Relaxed structures from a DFT study of N on O's site next to a vacancy of O in HfZrO4 (Pc); polar orthorhombic phase, Hf and Zr in alternate (001) planes, on the O site with 1 Hf and 2 Zr at a mean 2.11 Å and the O site with 2 Hf and 2 Zr at a mean 2.19 Å

They can include metastable forms, forms that only their symmetry keeps from distorting, and reference structures, such as a clean host or a free molecule. Many lattices were held, and may come from another functional. Learned potentials proposed many of the starting structures, and made any amorphous part.

A supercell with the defect (24 Hf, 1 N, 94 O and 24 Zr atoms, net moment 1 μB), relaxed in HSE06:
143
Lattice="-5.2731 -10.1022 5.0861 -5.25 5.0511 -10.1482 5.2808 -5.0511 -10.1641" pbc="T T T"
Zr -0.134 -1.177 -17.762
O -1.396 -4.869 -16.483
O -1.391 0.18 -16.484
O -0.702 -2.198 -15.948
Hf -2.442 -6.222 -15.224
Hf 0.201 -3.875 -15.226
Hf -2.429 -1.176 -15.224
O -3.833 -5.223 -13.967
O -1.18 -4.878 -13.973
O -1.155 0.174 -13.96
O -3.76 -0.157 -13.945
O -4.545 -7.92 -13.42
O -1.913 -7.231 -13.428
O -4.609 -2.854 -13.444
O 0.719 -2.873 -13.428
O -1.924 -2.181 -13.423
Zr -2.77 -8.918 -12.682
Zr -0.13 -6.252 -12.699
Zr -5.413 -6.241 -12.682
Zr -2.786 -3.863 -12.69
Zr 2.494 -3.874 -12.694
Zr -0.131 -1.186 -12.684
Zr -2.75 1.2 -12.669
O -4.024 -10.286 -11.402
O -1.382 -9.925 -11.416
O -4.043 -5.223 -11.417
O 1.231 -5.236 -11.417
O -1.409 -4.868 -11.432
O 3.862 -4.869 -11.415
O -4.004 -0.151 -11.383
O -1.384 0.187 -11.403
O -3.336 -7.906 -10.875
O -5.964 -7.259 -10.866
O -0.703 -7.249 -10.883
O 1.921 -2.853 -10.887
O -3.361 -2.831 -10.893
O -6.016 -2.23 -10.921
O -0.714 -2.2 -10.878
O -3.333 2.21 -10.861
Hf 0.22 -8.924 -10.166
Hf -2.436 -6.227 -10.162
Hf 2.823 -6.241 -10.154
Hf -5.087 -3.875 -10.156
Hf 0.192 -3.879 -10.163
Hf -2.428 -11.276 -10.141
Hf -5.061 -8.93 -10.137
Hf -2.43 -1.165 -10.146
Hf -5.069 1.197 -10.116
O -3.8 -10.277 -8.876
O -1.17 -9.924 -8.891
O -3.822 -5.227 -8.906
O 1.444 -5.235 -8.889
O -6.449 -4.872 -8.881
O -1.188 -4.874 -8.92
O 4.078 -4.867 -8.89
O -3.807 -0.173 -8.874
O -6.441 0.174 -8.859
O -1.173 0.183 -8.876
O 0.716 -7.924 -8.358
O -1.924 -7.223 -8.36
O -4.558 -2.858 -8.372
O 0.709 -2.883 -8.362
O -1.919 -2.176 -8.36
O -1.912 -12.288 -8.349
O -4.546 -7.92 -8.34
O -7.175 -7.228 -8.341
O 3.351 -7.233 -8.35
O -7.181 -2.186 -8.348
O -4.54 2.186 -8.324
Zr -0.143 -11.285 -7.609
Zr -2.765 -8.908 -7.594
Zr 2.487 -8.919 -7.613
Zr -5.409 -6.235 -7.613
Zr -0.141 -6.234 -7.631
Zr -8.044 -3.868 -7.6
Zr -2.793 -3.853 -7.644
Zr 2.472 -3.864 -7.598
Zr -5.411 -1.18 -7.59
Zr -0.159 -1.215 -7.599
Zr -2.77 1.182 -7.591
O -4.034 -5.216 -6.358
O -1.407 -4.849 -6.399
O -4.038 -10.285 -6.321
O 1.223 -10.278 -6.341
O -1.407 -9.936 -6.332
O -9.301 -5.227 -6.321
O 1.212 -5.246 -6.32
O -6.668 -4.87 -6.328
O -4.041 -0.179 -6.322
O -1.407 0.165 -6.321
O -0.719 -12.299 -5.786
O -3.336 -7.921 -5.772
O 1.906 -7.902 -5.798
O -0.756 -7.261 -5.833
O -5.972 -7.244 -5.792
O -8.618 -2.851 -5.789
O -3.359 -2.856 -5.815
O 1.914 -2.859 -5.805
O -5.991 -2.196 -5.79
O -0.719 -2.217 -5.788
O -3.34 2.197 -5.783
Hf -2.455 -6.141 -5.156
Hf 0.181 -13.981 -5.071
Hf -2.454 -11.287 -5.074
Hf -5.063 -8.918 -5.06
Hf 0.167 -8.905 -5.082
Hf -7.708 -6.22 -5.059
Hf -5.09 -3.868 -5.066
Hf -2.442 -1.198 -5.057
Hf 0.137 -3.931 -5.021
O -3.845 -10.315 -3.796
O -1.236 -9.871 -3.795
O -3.878 -5.277 -3.837
O -9.093 -5.233 -3.796
N -1.237 -5.039 -3.799
O -6.475 -4.863 -3.803
O -3.825 -0.186 -3.805
O -1.194 0.171 -3.803
O -1.932 -12.271 -3.265
O -4.474 -7.91 -3.266
O -7.162 -7.243 -3.271
O -4.546 -2.886 -3.284
O 0.71 -2.877 -3.252
O -1.917 -2.2 -3.268
Zr -2.747 -3.944 -2.571
Zr -2.822 -9.006 -2.497
Zr -5.419 -6.234 -2.535
Zr -0.089 -6.176 -2.497
Zr -0.154 -1.193 -2.524
O -4.049 -10.283 -1.254
O -4.021 -5.249 -1.268
O -1.423 -9.952 -1.244
O -1.386 -4.853 -1.202
O -3.357 -7.919 -0.721
O -5.984 -7.258 -0.72
O -3.342 -2.864 -0.709
O -0.708 -2.178 -0.696
Hf -2.459 -11.308 0.019
Hf -5.094 -8.924 0.025
Hf -2.45 -6.235 0.007
O -3.833 -10.287 1.269
O -3.828 -5.233 1.265
O -4.566 -7.924 1.81
